Relaxed structures from a DFT study of the aqueous oxidation of the Si-Sn bond of SiH2(OH)-SnH3 (a cluster model of SiGeSn) by peracetic acid; 3 further explicit waters, multistep oxidation

They can include metastable forms and fragments. Learned potentials proposed many of the starting structures.

The reactants' complex (2 C, 16 H, 7 O, 1 Si and 1 Sn atoms, singlet), relaxed in B3LYP-D4 in a continuum of water:
27
pbc="F F F"
O 1.867 0.784 -0.681
Si 2.121 -0.428 0.427
Sn 1.14 -2.692 -0.353
O -1.973 2.064 0.551
O -1.711 1.282 1.718
C -1.508 -0.028 1.45
C -1.376 -0.813 2.718
O -1.464 -0.482 0.324
O 0.384 2.97 -0.068
O -1.692 0.529 -2.262
O 0.886 0.221 -3.06
H 1.546 0.546 -1.604
H 1.499 0.003 1.704
H 3.583 -0.57 0.671
H 2.397 -3.776 -0.815
H 0.102 -2.526 -1.709
H 0.254 -3.465 0.899
H -1.965 1.458 -2.306
H -1.101 -0.174 3.566
H -2.352 -1.282 2.924
H -0.633 -1.607 2.568
H 0.969 2.195 -0.268
H 0.815 3.437 0.664
H -1.66 0.32 -1.302
H -1.051 2.434 0.33
H 0.999 -0.722 -3.253
H -0.076 0.321 -2.833

The products' complex (2 C, 16 H, 7 O, 1 Si and 1 Sn atoms, singlet), relaxed in B3LYP-D4 in a continuum of water:
27
pbc="F F F"
O 2.23 0.391 0.116
Si 2.089 -0.453 -1.3
Sn -1.085 -1.646 -1.198
O 0.545 -0.558 -1.815
O 1.194 -0.883 2.239
C -0.002 -0.902 2.544
C -0.616 -2.003 3.357
O -0.85 0.037 2.192
O -1.577 2.747 -1.146
O 0.107 2.042 0.882
O -0.433 1.506 -3.298
H 1.894 -0.056 0.938
H 2.86 0.32 -2.298
H 2.651 -1.812 -1.104
H -2.198 -0.438 -0.763
H -0.481 -2.592 0.081
H -1.484 -2.514 -2.608
H -0.015 0.751 -2.812
H -1.475 -2.424 2.813
H 0.12 -2.787 3.567
H -0.998 -1.585 4.302
H -1.587 3.705 -1.291
H -1.175 2.365 -1.967
H -0.5 2.307 0.143
H -0.427 0.806 1.657
H 0.908 1.675 0.453
H 0.305 2.002 -3.682

An intermediate (2 C, 16 H, 7 O, 1 Si and 1 Sn atoms, singlet), relaxed in B3LYP-D4 in a continuum of water:
27
pbc="F F F"
O -0.88 -1.276 2.327
Si -0.348 -1.404 0.611
Sn 2.183 -1.295 1.284
O 0.432 -1.371 -1.086
O -0.598 -1.443 -2.13
C -0.765 -0.299 -2.796
C -1.802 -0.433 -3.873
O -0.143 0.727 -2.564
O 1.288 1.724 -0.464
O -0.265 2.569 1.347
O -0.291 1.068 3.298
H -0.593 -2.001 2.903
H -0.962 -2.74 0.373
H -1.193 -0.23 0.268
H 2.516 0.035 2.339
H 2.632 -2.685 2.221
H 3.391 -1.198 0.052
H 1.729 2.474 -0.892
H -2.259 -1.429 -3.887
H -1.32 -0.23 -4.842
H -2.573 0.335 -3.71
H 0.357 2.208 0.592
H 0.804 1.255 -1.188
H -0.268 1.891 2.204
H -1.169 2.607 0.989
H -0.517 0.132 2.977
H 0.614 1.01 3.645

An intermediate (2 C, 16 H, 7 O, 1 Si and 1 Sn atoms, singlet), relaxed in B3LYP-D4 in a continuum of water:
27
pbc="F F F"
O 1.58 1.542 1.672
Si 1.911 -0.038 1.452
Sn 2.247 3.21 -1.761
O 0.592 -0.901 0.809
O -0.519 -0.856 1.726
C -1.492 -1.721 1.364
C -2.63 -1.66 2.335
O -1.423 -2.43 0.383
O 0.117 -2.224 -1.909
O -0.058 0.246 -2.445
O -1.263 1.571 -0.617
H 1.405 2.112 0.882
H 2.245 -0.585 2.777
H 2.889 -0.318 0.384
H 0.863 3.538 -2.867
H 1.054 2.995 -0.381
H 2.12 1.421 -2.129
H -0.613 0.702 -1.705
H -2.785 -2.67 2.743
H -2.443 -0.949 3.148
H -3.536 -1.37 1.781
H 0.049 -0.767 -2.218
H 1.04 -2.489 -1.776
H 0.845 0.69 -2.379
H -0.313 -2.319 -1.027
H -1.355 1.069 0.209
H -0.526 2.2 -0.45

A reactant or product on its own (6 H, 2 O, 1 Si and 1 Sn atoms, singlet), relaxed in B3LYP-D4 in a continuum of water:
10
pbc="F F F"
O 0.271 -1.372 1.742
Si 0.772 -1.218 0.165
O 0.633 0.289 -0.413
Sn -0.915 1.559 -0.799
H 0.768 -0.901 2.429
H 2.199 -1.611 0.062
H -0.103 -2.174 -0.554
H -2.214 0.531 -1.205
H -0.295 2.482 -2.088
H -1.115 2.414 0.661
